Relaxed structures: R-3m TlErS2(0001) on Pmn21 Ag3AsS4(010)

4 cells of TlErS2(0001) on 1 of Ag3AsS4(010), with [1-100] along [001]; the film is strained by −2.1% and −4.0% in the plane and +2.5% along its normal. The learned potential PET-MAD placed the film on the substrate, for up to three pairs of terminations. DFT then relaxed up to 6 Å on each side of the interface, with the rest of the substrate held and the rest of the film rigid, and the same atoms of each slab alone.

The interface (24 Ag, 8 As, 12 Er, 56 S and 12 Tl atoms), relaxed in r2SCAN+rVV10:
112
Lattice="6.5578 0 0 0 7.7247 0 0 0 64" pbc="T T F"
S 6.11 2.111 6.934
S 6.107 5.625 6.944
Ag 3.902 1.764 7.896
Ag 3.897 5.954 7.904
S 2.41 3.859 8.001
As 0.218 3.866 8.062
Ag 6.388 0.009 8.353
S 2.48 0.001 8.872
S 5.896 3.863 10.1
Ag 3.288 3.86 10.408
As 3.469 0 10.836
S 5.658 7.723 10.802
Ag 0.336 2.116 11.599
Ag 0.336 5.609 11.599
S 2.789 1.781 11.905
S 2.789 5.944 11.905
S 6.068 2.081 14.033
S 6.068 5.644 14.033
Ag 3.615 1.747 14.338
Ag 3.615 5.978 14.338
As 0.188 3.862 15.135
S 2.372 3.862 15.14
Ag 6.533 0 15.395
S 2.553 0 15.777
S 5.832 3.862 17.127
Ag 3.254 3.862 17.509
As 3.467 0 17.769
S 5.651 0 17.764
Ag 0.336 2.116 18.566
Ag 0.336 5.609 18.566
S 2.789 1.781 18.872
S 2.789 5.944 18.872
S 6.068 2.081 20.999
S 6.068 5.644 20.999
Ag 3.615 1.747 21.305
Ag 3.615 5.978 21.305
As 0.188 3.862 22.101
S 2.372 3.862 22.107
Ag 6.533 0 22.361
S 2.553 0 22.744
S 5.832 3.862 24.093
Ag 3.254 3.862 24.476
As 3.467 0 24.736
S 5.651 0 24.73
Ag 0.336 2.116 25.532
Ag 0.336 5.609 25.532
S 2.789 1.781 25.838
S 2.789 5.944 25.838
S 6.068 2.081 27.965
S 6.068 5.644 27.965
Ag 3.595 1.712 28.3
Ag 3.595 6.009 28.3
As 0.187 3.862 29.063
S 2.375 3.861 29.131
Ag 6.508 0 29.312
S 2.534 7.723 29.79
S 5.749 3.862 31.023
Ag 3.073 3.862 31.608
S 5.654 7.724 31.685
As 3.462 0 31.796
Ag 0.53 2.123 32.216
Ag 0.534 5.597 32.213
S 2.846 1.753 32.967
S 2.848 5.971 32.968
Tl 5.86 1.992 34.884
Tl 5.862 5.765 34.883
S 4.723 0.016 36.679
S 4.706 3.878 36.73
S 1.429 1.955 36.773
S 1.429 5.803 36.773
Er 0.361 0.017 38.268
Er 3.61 1.943 38.265
Er 0.361 3.879 38.291
Er 3.61 5.814 38.265
S 2.564 0.017 39.79
S 5.804 1.941 39.8
S 2.571 3.879 39.796
S 5.804 5.817 39.8
Tl 4.76 0.017 42.087
Tl 1.481 1.948 42.087
Tl 4.76 3.879 42.087
Tl 1.481 5.81 42.087
S 0.379 0.016 44.381
S 3.658 1.947 44.381
S 0.379 3.878 44.381
S 3.658 5.81 44.381
Er 2.574 0.016 45.913
Er 5.853 1.947 45.913
Er 2.574 3.878 45.913
Er 5.853 5.81 45.913
S 4.771 0.016 47.446
S 1.492 1.948 47.446
S 4.771 3.879 47.446
S 1.492 5.81 47.446
Tl 0.388 0.017 49.739
Tl 3.667 1.948 49.739
Tl 0.388 3.879 49.739
Tl 3.667 5.81 49.739
S 2.582 0.018 52.014
S 5.905 1.95 52.007
S 2.582 3.881 52.014
S 5.905 5.812 52.007
Er 4.788 0.016 53.564
Er 1.536 1.947 53.596
Er 4.788 3.878 53.564
Er 1.536 5.809 53.596
S 3.729 1.95 55.122
S 3.729 5.813 55.122
S 0.429 0.017 55.167
S 0.429 3.879 55.167
Tl 5.823 1.947 57.056
Tl 5.823 5.809 57.056

The strained slab of R-3m TlErS2(0001) alone (12 Er, 24 S and 12 Tl atoms), relaxed in r2SCAN+rVV10:
48
Lattice="6.5578 0 0 0 7.7247 0 0 0 35.84" pbc="T T F"
Tl 5.832 1.95 6.859
Tl 5.832 5.812 6.859
S 4.673 0.019 8.729
S 4.673 3.881 8.729
S 1.383 1.95 8.771
S 1.383 5.812 8.771
Er 0.316 0.019 10.285
Er 3.571 1.95 10.273
Er 0.316 3.881 10.285
Er 3.571 5.812 10.273
S 2.521 0.019 11.805
S 5.766 1.95 11.812
S 2.521 3.881 11.805
S 5.766 5.812 11.812
Tl 4.717 0.019 14.095
Tl 1.438 1.95 14.095
Tl 4.717 3.881 14.095
Tl 1.438 5.813 14.095
S 0.336 0.018 16.389
S 3.615 1.95 16.389
S 0.336 3.881 16.389
S 3.615 5.812 16.389
Er 2.531 0.018 17.921
Er 5.81 1.95 17.921
Er 2.531 3.881 17.921
Er 5.81 5.812 17.921
S 4.729 0.019 19.454
S 1.45 1.95 19.454
S 4.729 3.881 19.454
S 1.45 5.812 19.454
Tl 0.345 0.019 21.747
Tl 3.624 1.95 21.747
Tl 0.345 3.881 21.747
Tl 3.624 5.813 21.747
S 2.539 0.02 24.022
S 5.862 1.952 24.015
S 2.539 3.883 24.022
S 5.862 5.814 24.015
Er 4.745 0.018 25.572
Er 1.493 1.949 25.604
Er 4.745 3.881 25.572
Er 1.493 5.811 25.604
S 3.686 1.952 27.13
S 3.686 5.815 27.13
S 0.387 0.019 27.175
S 0.387 3.881 27.175
Tl 5.781 1.949 29.064
Tl 5.781 5.812 29.064
